Relaxed crystal structures

Ti6O9(BO3)N (P-6), relaxed in r2SCAN:
{"group": "P-6", "cell": {"a": 9.12, "c": 2.95}, "sites": [["N", "1a", 0, 0, 0], ["B", "1e", "2/3", "1/3", 0], ["Ti", "3j", 0.1609, 0.9181, 0], ["Ti", "3k", 0.4984, 0.9853, 0.5], ["O", "3k", 0.0689, 0.7408, 0.5], ["O", "3k", 0.2992, 0.0442, 0.5], ["O", "3j", 0.3775, 0.8601, 0], ["O", "3j", 0.6099, 0.1638, 0]]}

Zn3NiTi2O9 (P3c1), relaxed in r2SCAN:
{"group": "P3c1", "cell": {"a": 5.039, "c": 13.421}, "sites": [["Ni", "2a", 0, 0, 0.986], ["Zn", "2a", 0, 0, 0.2702], ["Ti", "2b", "1/3", "2/3", 0.161], ["Zn", "2b", "1/3", "2/3", 0.4472], ["Ti", "2c", "2/3", "1/3", 0.3295], ["Zn", "2c", "2/3", "1/3", 0.0932], ["O", "6d", 0.0446, 0.3336, 0.0594], ["O", "6d", 0.7186, 0.685, 0.3985], ["O", "6d", 0.3819, 0.0095, 0.7304]]}

PbTi2GeO6 (R3), relaxed in r2SCAN:
{"group": "R3", "cell": {"a": 5.069, "c": 19.934}, "sites": [["Ge", "3a", 0, 0, 0.108], ["Pb", "3a", 0, 0, 0.8917], ["Ti", "3a", 0, 0, 0.341], ["Ti", "3a", 0, 0, 0.6772], ["O", "9b", 0.9992, 0.3331, 0.0632], ["O", "9b", -0.0009, 0.6262, 0.9564]]}

MgTiAs2O6 (P3m1), relaxed in r2SCAN:
{"group": "P3m1", "cell": {"a": 5.383, "c": 5.403}, "sites": [["Mg", "1a", 0, 0, 0], ["Ti", "1a", 0, 0, 0.5002], ["As", "1b", "1/3", "2/3", 0.1179], ["As", "1c", "2/3", "1/3", 0.5752], ["O", "3d", 0.1635, 0.8365, 0.2693], ["O", "3d", 0.8374, 0.1626, 0.7302]]}

AlTi3Si3O12N (R3), relaxed in r2SCAN:
{"group": "R3", "cell": {"a": 10.222, "c": 6.864}, "sites": [["N", "3a", 0, 0, 0.0343], ["Al", "3a", 0, 0, 0.505], ["Ti", "9b", 0.1209, 0.7788, 0.4965], ["Si", "9b", 0.8153, 0.8802, 0.0949], ["O", "9b", 0.8184, 0.8801, 0.3365], ["O", "9b", 0.8539, 0.0264, 0.6447], ["O", "9b", 0.0519, 0.7614, 0.0216], ["O", "9b", 0.9507, 0.2269, -0.0152]]}

Ti3NbB3O13 (R3), relaxed in r2SCAN:
{"group": "R3", "cell": {"a": 10.105, "c": 6.703}, "sites": [["O", "3a", 0, 0, 0.05], ["Nb", "3a", 0, 0, 0.3875], ["Ti", "9b", 0.133, 0.7745, 0.4559], ["B", "9b", 0.8122, 0.8847, 0.0456], ["O", "9b", 0.7959, 0.8606, 0.2636], ["O", "9b", 0.8452, 0.0054, 0.5789], ["O", "9b", 0.0461, 0.7739, -0.0218], ["O", "9b", 0.973, 0.2105, -0.0799]]}

Ti3SbB3O13 (R3), relaxed in r2SCAN:
{"group": "R3", "cell": {"a": 10.12, "c": 6.752}, "sites": [["O", "3a", 0, 0, 0.05], ["Sb", "3a", 0, 0, 0.4622], ["Ti", "9b", 0.1348, 0.7777, 0.5077], ["B", "9b", 0.8238, 0.8923, 0.0864], ["O", "9b", 0.8109, 0.8746, 0.3068], ["O", "9b", 0.8453, 0.0095, 0.6309], ["O", "9b", 0.0443, 0.776, 0.0199], ["O", "9b", 0.9729, 0.2155, -0.0284]]}

Al2Ti3Si2O13 (P312), relaxed in r2SCAN:
{"group": "P312", "cell": {"a": 4.829, "c": 10.766}, "sites": [["Ti", "1a", 0, 0, 0], ["O", "1b", 0, 0, 0.5], ["Si", "2g", 0, 0, 0.3515], ["Al", "2h", "1/3", "2/3", 0.207], ["Ti", "2i", "2/3", "1/3", 0.189], ["O", "6l", 0.3313, -0.0078, 0.1064], ["O", "6l", 0.6718, 0.9895, 0.3015]]}

Al2Ti3Si2O13 (P31m), relaxed in r2SCAN:
{"group": "P31m", "cell": {"a": 4.84, "c": 10.836}, "sites": [["Ti", "1a", 0, 0, 0], ["O", "3c", 0.3386, 0, 0.1367], ["Ti", "2b", "1/3", "2/3", 0.2238], ["O", "3c", 0.6799, 0, 0.3352], ["Si", "1a", 0, 0, 0.3875], ["O", "1a", 0, 0, 0.5338], ["Si", "1a", 0, 0, 0.6827], ["O", "3c", 0.3259, 0, 0.7294], ["Al", "2b", "1/3", "2/3", 0.824], ["O", "3c", 0.6648, 0, 0.919]]}

Al2Ti2SnSi2O13 (P312), relaxed in r2SCAN:
{"group": "P312", "cell": {"a": 4.867, "c": 10.879}, "sites": [["Sn", "1a", 0, 0, 0], ["O", "1b", 0, 0, 0.5], ["Si", "2g", 0, 0, 0.353], ["Al", "2h", "1/3", "2/3", 0.2102], ["Ti", "2i", "2/3", "1/3", 0.1946], ["O", "6l", 0.3448, 0.9929, 0.1107], ["O", "6l", 0.6734, 0.9877, 0.3034]]}

Al2Ti2SnGeSiO13 (P3), relaxed in r2SCAN:
{"group": "P3", "cell": {"a": 4.895, "c": 11.019}, "sites": [["Sn", "1a", 0, 0, 0.0002], ["O", "3d", 0.3462, 0.9935, 0.1081], ["Al", "1b", "1/3", "2/3", 0.2061], ["Ti", "1c", "2/3", "1/3", 0.191], ["O", "3d", 0.6744, 0.9875, 0.2974], ["Si", "1a", 0, 0, 0.3466], ["O", "1a", 0, 0, 0.4914], ["Ge", "1a", 0, 0, 0.6469], ["O", "3d", 0.0095, 0.3462, 0.6986], ["Al", "1b", "1/3", "2/3", 0.7943], ["Ti", "1c", "2/3", "1/3", 0.8085], ["O", "3d", 0.0079, 0.6601, 0.8896]]}

Al2ZrTi2Si2O13 (P312), relaxed in r2SCAN:
{"group": "P312", "cell": {"a": 4.87, "c": 11.015}, "sites": [["Zr", "1a", 0, 0, 0], ["O", "1b", 0, 0, 0.5], ["Si", "2g", 0, 0, 0.3548], ["Al", "2h", "1/3", "2/3", 0.2145], ["Ti", "2i", "2/3", "1/3", 0.1975], ["O", "6l", 0.3458, 0.9921, 0.1146], ["O", "6l", 0.6741, 0.988, 0.3056]]}

Al3Ti2SbSiO13 (P3), relaxed in r2SCAN:
{"group": "P3", "cell": {"a": 4.865, "c": 10.993}, "sites": [["Sb", "1a", 0, 0, -0.0032], ["O", "3d", 0.3356, 0.9942, 0.1083], ["Al", "1b", "1/3", "2/3", 0.206], ["Ti", "1c", "2/3", "1/3", 0.194], ["O", "3d", 0.6735, 0.9895, 0.2973], ["Si", "1a", 0, 0, 0.351], ["O", "1a", 0, 0, 0.4937], ["Al", "1a", 0, 0, 0.6486], ["O", "3d", 0.0103, 0.3465, 0.7093], ["Al", "1b", "1/3", "2/3", 0.8064], ["Ti", "1c", "2/3", "1/3", 0.7927], ["O", "3d", 0.006, 0.6639, 0.9007]]}
